Sc3Pb2 (R-3m)

Sc3Pb2 was modelled from Ti3Bi2 (R-3m; itself a constructed crystal) by replacing Ti by Sc, then replacing Bi by Pb.

Structure relaxed by r2SCAN in our DFT code. Relaxed separately: the hybrid HSE06 (our DFT code) and PBEsol (our DFT code).

Computing times, on virtual CPUs of a shared AMD EPYC server
Method | k-points | One run
r2SCAN (our DFT code) | 6×6×6 | 56 s on 1 CPU
r2SCAN (VASP) | 6×6×6 | not given
PBEsol (our DFT code) | 6×6×6 | 29 s on 1 CPU
r2SCAN+rVV10 (our DFT code) | 6×6×6 | 37 s on 1 CPU
r2SCAN-L (VASP) | 6×6×6 | not given
HSE06 (our DFT code) | 6×6×6 | 45 s on 8 CPUs
HISS (our DFT code) | 6×6×6 | 46 s on 8 CPUs
One run is the wall time to compute the 10-atom cell from scratch, at fixed geometry with those k-points, plus any analysis of its bands, orbitals and charges, which differs between methods.

HSE06 tends to make a metal's bands too wide and its moments too large, so a GGA is often nearer to measurement. The density of states is a broadened average over interpolated bands, and can be 20% or more from the value at the Fermi level itself.

The crystal is trigonal (R-3m). Its primitive cell in extended XYZ format, in Å:
10
Lattice="3.2055 5.5521 0 -3.2055 5.5521 0 0 -3.7014 7.537" pbc="T T T"
Sc -1.604 4.628 5.158
Sc 1.604 2.775 2.379
Sc 0 1.849 5.158
Sc 0 5.554 2.379
Sc 1.604 4.628 5.158
Sc -1.604 2.775 2.379
Pb 0 0 2.59
Pb 0 7.403 4.947
Pb 0 0 7.521
Pb 0 7.403 0.016

Property | Method and value
Formation energy (eV/atom) | r2SCAN gives −0.353, HSE06 gives −0.317, PBEsol gives −0.274
Volume per atom (Å³) | r2SCAN gives 26.83, HSE06 gives 26.85, PBEsol gives 25.86
Bulk modulus (GPa) | PBEsol gives 55
Density of states at E_F (states/eV per atom) | r2SCAN gives 1.16, HSE06 gives 0.89, PBEsol gives 1.28
Shear modulus (GPa) | PBEsol gives 26
Debye temperature from elasticity (K) | PBEsol gives 216

It has no band gap in r2SCAN, and the states at the Fermi level are mainly Sc d. It has none in HSE06 or HISS either. The hybrid HISS in our DFT code disagrees on the density of states at E_F, giving 0.43 states/eV per atom.

At 0 K, r2SCAN finds no imaginary vibration at the zone centre.